Relaxed surfaces of B2Pt10Au5 (P31m)

Miller indices refer to the conventional cell with roughly a = 4.9 Å, c = 12.4 Å. A slab's termination, or an adsorbate's site, needn't be the most stable one. Unless it was free, the lattice is the bulk crystal's, which may come from another functional.

A (0001) slab (5 Au, 2 B and 10 Pt atoms), relaxed in RPBE with the first 8 atoms held:
17
Lattice="4.9528 0 0 -2.4764 4.2892 0 0 0 24.3612" pbc="T T F"
Au 3.309 0 5.848
Au 0.822 1.423 5.848
Au -1.655 2.866 5.848
Pt 1.646 0 8.351
Pt -0.823 1.425 8.351
Pt 1.653 2.864 8.351
B 2.476 1.43 9.775
B 0 2.859 9.775
Pt 1.646 0 11.203
Pt -0.823 1.425 11.203
Pt 1.653 2.864 11.203
Pt 3.279 0 13.581
Pt 0.837 1.449 13.581
Pt -1.64 2.84 13.581
Pt 0 0 15.788
Au 2.476 1.43 16.106
Au 0 2.859 16.106

A (0001) slab with C added as an adsorbate (15 Au, 6 B, 1 C and 30 Pt atoms), relaxed in RPBE with the first 24 atoms held:
52
Lattice="0 8.5785 0 -7.4292 4.2892 0 0 0 24.3612" pbc="T T F"
Au -1.655 2.866 5.848
Au -4.12 4.289 5.848
Au -6.607 5.712 5.848
Au -1.655 5.712 5.848
Au -4.131 7.155 5.848
Au -6.596 8.578 5.848
Au -1.643 8.578 5.848
Au -4.131 10.002 5.848
Au -6.607 11.445 5.848
Pt -0.823 1.425 8.351
Pt -3.299 2.864 8.351
Pt -5.783 4.289 8.351
Pt -0.831 4.289 8.351
Pt -3.299 5.715 8.351
Pt -5.776 7.153 8.351
Pt -0.823 7.153 8.351
Pt -3.307 8.578 8.351
Pt -5.776 10.004 8.351
B -2.476 1.43 9.775
B -4.953 2.859 9.775
B 0 2.859 9.775
B -4.953 5.719 9.775
B 0 5.719 9.775
B -2.476 7.149 9.775
Pt -0.831 1.431 11.217
Pt -3.292 2.877 11.215
Pt -5.775 4.285 11.217
Pt -0.816 4.294 11.221
Pt -3.302 5.729 11.221
Pt -5.782 7.143 11.221
Pt -0.824 7.152 11.208
Pt -3.306 8.588 11.213
Pt -5.768 10.01 11.213
Pt -1.642 2.815 13.616
Pt -4.171 4.275 13.616
Pt -6.608 5.711 13.609
Pt -1.667 5.692 13.597
Pt -4.146 7.124 13.598
Pt -6.616 8.55 13.598
Pt -1.681 8.558 13.593
Pt -4.135 9.994 13.606
Pt -6.607 11.401 13.593
Pt -2.53 4.196 15.83
Pt -0.015 8.552 15.813
Pt -4.969 8.55 15.9
Au -0.061 5.684 16.07
Au -2.476 7.079 16.07
Au -2.538 9.922 16.139
Au -4.997 11.342 16.139
Au -0.202 2.799 16.332
Au -4.904 5.514 16.332
C -5.716 7.256 16.969

A (0001) slab with C added as an adsorbate (15 Au, 6 B, 1 C and 30 Pt atoms), relaxed in RPBE with the first 24 atoms held:
52
Lattice="0 8.5785 0 -7.4292 4.2892 0 0 0 24.3612" pbc="T T F"
Au -1.655 2.866 5.848
Au -4.12 4.289 5.848
Au -6.607 5.712 5.848
Au -1.655 5.712 5.848
Au -4.131 7.155 5.848
Au -6.596 8.578 5.848
Au -1.643 8.578 5.848
Au -4.131 10.002 5.848
Au -6.607 11.445 5.848
Pt -0.823 1.425 8.351
Pt -3.299 2.864 8.351
Pt -5.783 4.289 8.351
Pt -0.831 4.289 8.351
Pt -3.299 5.715 8.351
Pt -5.776 7.153 8.351
Pt -0.823 7.153 8.351
Pt -3.307 8.578 8.351
Pt -5.776 10.004 8.351
B -2.476 1.43 9.775
B -4.953 2.859 9.775
B 0 2.859 9.775
B -4.953 5.719 9.775
B 0 5.719 9.775
B -2.476 7.149 9.775
Pt -0.821 1.433 11.21
Pt -3.297 2.859 11.217
Pt -5.776 4.289 11.212
Pt -0.819 4.289 11.226
Pt -3.297 5.719 11.217
Pt -5.779 7.147 11.218
Pt -0.821 7.146 11.21
Pt -3.306 8.578 11.212
Pt -5.779 10.01 11.218
Pt -1.649 2.836 13.61
Pt -4.15 4.289 13.597
Pt -6.605 5.727 13.595
Pt -1.649 5.742 13.61
Pt -4.092 7.149 13.617
Pt -6.601 8.578 13.599
Pt -1.653 8.578 13.582
Pt -4.092 10.008 13.617
Pt -6.605 11.43 13.595
Pt -2.532 4.289 15.817
Pt -4.937 8.578 15.832
Pt -7.351 4.289 15.851
Au -0.016 2.894 16.108
Au -4.974 5.725 16.136
Au -0.016 5.685 16.108
Au -4.974 11.432 16.136
Au -2.56 1.575 16.44
Au -2.56 7.004 16.44
C -1.395 8.578 16.935

A (0001) slab with CH3 added as an adsorbate (15 Au, 6 B, 1 C, 3 H and 30 Pt atoms), relaxed in RPBE with the first 24 atoms held:
55
Lattice="0 8.5785 0 -7.4292 4.2892 0 0 0 24.3612" pbc="T T F"
Au -1.655 2.866 5.848
Au -4.12 4.289 5.848
Au -6.607 5.712 5.848
Au -1.655 5.712 5.848
Au -4.131 7.155 5.848
Au -6.596 8.578 5.848
Au -1.643 8.578 5.848
Au -4.131 10.002 5.848
Au -6.607 11.445 5.848
Pt -0.823 1.425 8.351
Pt -3.299 2.864 8.351
Pt -5.783 4.289 8.351
Pt -0.831 4.289 8.351
Pt -3.299 5.715 8.351
Pt -5.776 7.153 8.351
Pt -0.823 7.153 8.351
Pt -3.307 8.578 8.351
Pt -5.776 10.004 8.351
B -2.476 1.43 9.775
B -4.953 2.859 9.775
B 0 2.859 9.775
B -4.953 5.719 9.775
B 0 5.719 9.775
B -2.476 7.149 9.775
Pt -0.821 1.421 11.218
Pt -3.299 2.865 11.21
Pt -5.788 4.289 11.218
Pt -0.832 4.289 11.21
Pt -3.299 5.714 11.21
Pt -5.776 7.154 11.202
Pt -0.821 7.158 11.218
Pt -3.308 8.579 11.202
Pt -5.776 10.003 11.202
Pt -1.642 2.844 13.585
Pt -4.145 4.289 13.585
Pt -6.615 5.699 13.621
Pt -1.642 5.734 13.585
Pt -4.122 7.139 13.572
Pt -6.615 8.578 13.572
Pt -1.628 8.578 13.62
Pt -4.122 10.017 13.572
Pt -6.615 11.457 13.621
Pt -2.476 4.289 15.818
Pt -4.952 8.578 15.801
Au -2.483 1.434 16.076
Au -4.944 2.855 16.075
Au -0.001 2.868 16.075
Au -4.944 5.722 16.076
Au -0.001 5.71 16.075
Au -2.483 7.143 16.075
Pt 0.001 -0.001 16.154
C -7.428 4.288 18.246
H -6.927 5.196 18.599
H -1.035 8.556 18.599
H -6.891 11.978 18.598

A (0001) slab with CH3 added as an adsorbate (15 Au, 6 B, 1 C, 3 H and 30 Pt atoms), relaxed in RPBE with the first 24 atoms held:
55
Lattice="0 8.5785 0 -7.4292 4.2892 0 0 0 24.3612" pbc="T T F"
Au -1.655 2.866 5.848
Au -4.12 4.289 5.848
Au -6.607 5.712 5.848
Au -1.655 5.712 5.848
Au -4.131 7.155 5.848
Au -6.596 8.578 5.848
Au -1.643 8.578 5.848
Au -4.131 10.002 5.848
Au -6.607 11.445 5.848
Pt -0.823 1.425 8.351
Pt -3.299 2.864 8.351
Pt -5.783 4.289 8.351
Pt -0.831 4.289 8.351
Pt -3.299 5.715 8.351
Pt -5.776 7.153 8.351
Pt -0.823 7.153 8.351
Pt -3.307 8.578 8.351
Pt -5.776 10.004 8.351
B -2.476 1.43 9.775
B -4.953 2.859 9.775
B 0 2.859 9.775
B -4.953 5.719 9.775
B 0 5.719 9.775
B -2.476 7.149 9.775
Pt -0.829 1.432 11.214
Pt -3.301 2.855 11.214
Pt -5.781 4.29 11.214
Pt -0.833 4.291 11.209
Pt -3.301 5.716 11.214
Pt -5.776 7.151 11.214
Pt -0.82 7.154 11.209
Pt -3.298 8.581 11.214
Pt -5.776 10.001 11.209
Pt -1.648 2.845 13.584
Pt -4.15 4.302 13.613
Pt -6.581 5.732 13.613
Pt -1.641 5.733 13.583
Pt -4.127 7.123 13.613
Pt -6.62 8.58 13.583
Pt -1.665 8.583 13.584
Pt -4.116 10.018 13.584
Pt -6.597 11.423 13.583
Pt -2.472 4.282 15.8
Pt -4.949 8.586 15.8
Pt -0.008 8.578 15.8
Au -2.476 1.43 16.128
Au -0.02 2.873 16.081
Au 0 5.719 16.119
Au -2.455 7.159 16.081
Au -4.955 11.414 16.081
Au -4.953 5.719 16.243
C -4.953 5.719 18.358
H -5.877 5.229 18.676
H -4.066 5.163 18.676
H -4.915 6.764 18.676

A (0001) slab (15 Au, 6 B and 30 Pt atoms), relaxed in RPBE with the first 24 atoms held:
51
Lattice="0 8.5785 0 -7.4292 4.2892 0 0 0 24.3612" pbc="T T F"
Au -1.655 2.866 5.848
Au -4.12 4.289 5.848
Au -6.607 5.712 5.848
Au -1.655 5.712 5.848
Au -4.131 7.155 5.848
Au -6.596 8.578 5.848
Au -1.643 8.578 5.848
Au -4.131 10.002 5.848
Au -6.607 11.445 5.848
Pt -0.823 1.425 8.351
Pt -3.299 2.864 8.351
Pt -5.783 4.289 8.351
Pt -0.831 4.289 8.351
Pt -3.299 5.715 8.351
Pt -5.776 7.153 8.351
Pt -0.823 7.153 8.351
Pt -3.307 8.578 8.351
Pt -5.776 10.004 8.351
B -2.476 1.43 9.775
B -4.953 2.859 9.775
B 0 2.859 9.775
B -4.953 5.719 9.775
B 0 5.719 9.775
B -2.476 7.149 9.775
Pt -0.822 1.423 11.21
Pt -3.298 2.866 11.21
Pt -5.786 4.289 11.21
Pt -0.833 4.289 11.21
Pt -3.298 5.713 11.21
Pt -5.775 7.154 11.21
Pt -0.822 7.155 11.21
Pt -3.308 8.579 11.21
Pt -5.775 10.003 11.21
Pt -1.643 2.845 13.587
Pt -4.143 4.289 13.587
Pt -6.596 5.732 13.589
Pt -1.643 5.732 13.587
Pt -4.119 7.134 13.587
Pt -6.62 8.578 13.587
Pt -1.667 8.578 13.589
Pt -4.119 10.022 13.587
Pt -6.596 11.424 13.589
Pt 0.001 -0.001 15.808
Pt -2.476 4.289 15.805
Pt -4.952 8.578 15.805
Au -2.475 1.429 16.114
Au -4.953 2.859 16.113
Au 0 2.859 16.113
Au -4.953 5.718 16.114
Au 0 5.719 16.113
Au -2.475 7.149 16.113
